Relaxed crystal structures

La3Sc2Ga3O12 (Ia-3d), relaxed in r2SCAN:
{"group": "Ia-3d", "cell": {"a": 12.861}, "sites": [["La", "24c", 0.125, 0, 0.25], ["Sc", "16a", 0, 0, 0], ["Ga", "24d", 0.375, 0, 0.25], ["O", "96h", 0.0319, 0.0531, 0.6524]]}

RbScO2 (R-3m), relaxed in r2SCAN:
{"group": "R-3m", "cell": {"a": 3.25, "c": 19.21}, "sites": [["Rb", "3a", 0, 0, 0], ["Sc", "3b", 0, 0, 0.5], ["O", "6c", 0, 0, 0.2226]]}

NaScGe2O6 (C2/c), relaxed in r2SCAN:
{"group": "C2/c", "cell": {"a": 10.213, "b": 9.132, "c": 5.583, "beta": 107.47}, "sites": [["Na", "4e", 0, 0.1977, 0.25], ["Sc", "4e", 0, 0.599, 0.25], ["Ge", "8f", 0.2107, 0.0917, 0.7586], ["O", "8f", 0.1104, 0.4185, 0.1379], ["O", "8f", 0.1397, 0.0088, 0.9773], ["O", "8f", 0.1408, 0.2635, 0.6882]]}

LiScSiO4 (Pnma), relaxed in r2SCAN:
{"group": "Pnma", "cell": {"a": 10.414, "b": 5.97, "c": 4.807}, "sites": [["Li", "4a", 0, 0, 0], ["Sc", "4c", 0.2256, 0.25, 0.4924], ["Si", "4c", 0.4094, 0.25, 0.9314], ["O", "4c", 0.0528, 0.25, 0.699], ["O", "4c", 0.4004, 0.25, 0.2646], ["O", "8d", 0.1679, 0.5393, 0.2824]]}

NaScSi2O6 (C2/c), relaxed in r2SCAN:
{"group": "C2/c", "cell": {"a": 9.862, "b": 9.043, "c": 5.357, "beta": 107.41}, "sites": [["Na", "4e", 0, 0.1985, 0.25], ["Sc", "4e", 0, 0.6041, 0.25], ["Si", "8f", 0.2088, 0.0872, 0.7541], ["O", "8f", 0.1186, 0.4206, 0.1467], ["O", "8f", 0.1403, 0.2482, 0.6918], ["O", "8f", 0.1496, 0.0068, 0.9777]]}

ScVO4 (I41/amd), relaxed in r2SCAN:
{"group": "I4_1/amd", "origin": 2, "cell": {"a": 6.781, "c": 6.116}, "sites": [["Sc", "4a", 0, 0.75, 0.125], ["V", "4b", 0, 0.25, 0.375], ["O", "16h", 0, 0.0571, 0.197]]}

YVO4 (I41/amd), relaxed in r2SCAN:
{"group": "I4_1/amd", "origin": 2, "cell": {"a": 7.129, "c": 6.284}, "sites": [["Y", "4a", 0, 0.75, 0.125], ["V", "4b", 0, 0.25, 0.375], ["O", "16h", 0, 0.066, 0.2014]]}
